Relaxed structures: Pm-3m ThTe(110) on Pm-3m CsPbF3(110)

3 cells of ThTe(110) on 2 of CsPbF3(110), with [1-11] along [1-10]; the film is strained by +1.8% and +1.8% in the plane and −1.4% along its normal. The learned potential PET-MAD placed the film on the substrate, for up to three pairs of terminations. DFT then relaxed up to 6 Å on each side of the interface, with the rest of the substrate held and the rest of the film rigid, and the same atoms of each slab alone.

The interface (12 Cs, 36 F, 12 Pb, 15 Te and 15 Th atoms), relaxed in r2SCAN+rVV10:
90
Lattice="0 6.7903 0 -9.603 0 0 0 0 44.8" pbc="T T F"
F -7.203 2.374 6.523
F -2.401 2.374 6.523
Pb -7.207 0.246 7.246
Pb -2.405 0.246 7.246
Cs -4.803 3.562 7.54
Cs -0.001 3.562 7.54
F -9.601 0.367 7.632
F -4.8 0.367 7.632
F -7.217 5.195 8.955
F -2.416 5.195 8.955
F -7.204 1.35 9.167
F -2.403 1.35 9.167
Pb -7.195 3.43 10.638
Pb -2.393 3.43 10.638
Cs -9.599 0.016 10.688
Cs -4.798 0.016 10.688
F -9.585 3.486 10.844
F -4.784 3.486 10.844
F -7.202 1.698 12.325
F -2.401 1.698 12.325
F -7.202 5.093 12.325
F -2.401 5.093 12.325
Pb -7.202 0 14.023
F -4.801 0 14.023
Pb -2.401 0 14.023
F 0 0 14.023
Cs -4.801 3.395 14.023
Cs 0 3.395 14.023
F -7.202 1.698 15.72
F -2.401 1.698 15.72
F -7.202 5.093 15.72
F -2.401 5.093 15.72
Cs -4.801 0 17.418
Cs 0 0 17.418
Pb -7.202 3.395 17.418
F -4.801 3.395 17.418
Pb -2.401 3.395 17.418
F 0 3.395 17.418
F -7.202 1.698 19.115
F -2.401 1.698 19.115
F -7.202 5.093 19.115
F -2.401 5.093 19.115
F -0.127 0.38 20.402
F -4.891 0.242 20.483
Cs -9.421 3.411 20.54
Cs -4.932 3.472 20.723
Pb -2.425 0.025 20.775
Pb -7.221 0.053 20.808
F -7.148 1.984 22.085
F -1.153 5.195 22.323
F -2.383 2.279 22.4
F -3.826 5.016 22.974
F -7.221 5.6 23.031
Cs -9.492 0.705 23.535
Cs -5.117 0.669 23.905
Pb -2.159 3.95 23.916
Pb -7.708 4.06 24.918
F -1.982 1.409 25.496
F -4.267 3.257 25.512
F -7.714 0.334 25.642
Th -5.162 3.772 27.428
Th -8.158 6.101 27.492
Te -1.883 4.918 27.616
Te -5.022 0.38 27.679
Th -1.882 1.505 27.655
Te -8.375 2.685 27.73
Te -0.307 0.381 30.312
Th -6.698 1.511 30.277
Te -3.502 2.653 30.297
Th -0.309 3.785 30.311
Te -6.687 4.9 30.284
Th -3.501 6.024 30.282
Te -5.1 0.383 32.981
Th -1.899 1.514 32.981
Te -8.301 2.646 32.981
Th -5.1 3.778 32.981
Te -1.899 4.91 32.981
Th -8.301 6.041 32.981
Te -0.304 0.382 35.612
Te -3.505 2.646 35.612
Te -6.706 4.909 35.612
Th -6.702 1.519 35.671
Th -0.3 3.782 35.671
Th -3.501 6.046 35.671
Th -1.905 1.52 38.102
Th -5.106 3.784 38.102
Th -8.307 6.047 38.102
Te -5.105 0.391 38.436
Te -8.306 2.655 38.436
Te -1.904 4.918 38.436

The strained slab of Pm-3m ThTe(110) alone (15 Te and 15 Th atoms), relaxed in r2SCAN+rVV10:
30
Lattice="0 6.7903 0 -9.603 0 0 0 0 24" pbc="T T F"
Te -8.04 2.24 6.534
Te -1.638 4.504 6.534
Te -4.839 6.767 6.534
Th -1.638 1.107 6.8
Th -4.839 3.37 6.8
Th -8.04 5.634 6.8
Th -6.439 1.109 9.267
Te -3.237 2.24 9.32
Th -0.037 3.372 9.267
Te -6.439 4.504 9.32
Th -3.237 5.636 9.267
Te -0.036 6.767 9.32
Th -1.636 1.107 12.001
Te -8.038 2.239 12.001
Th -4.837 3.371 12.001
Te -1.636 4.503 12.001
Th -8.038 5.634 12.001
Te -4.837 6.766 12.001
Te -3.242 2.239 14.632
Te -6.443 4.502 14.632
Te -0.041 6.766 14.632
Th -6.439 1.112 14.691
Th -0.037 3.375 14.691
Th -3.238 5.639 14.691
Th -1.642 1.113 17.122
Th -4.843 3.377 17.122
Th -8.044 5.64 17.122
Te -8.043 2.248 17.456
Te -1.641 4.511 17.456
Te -4.842 6.774 17.456
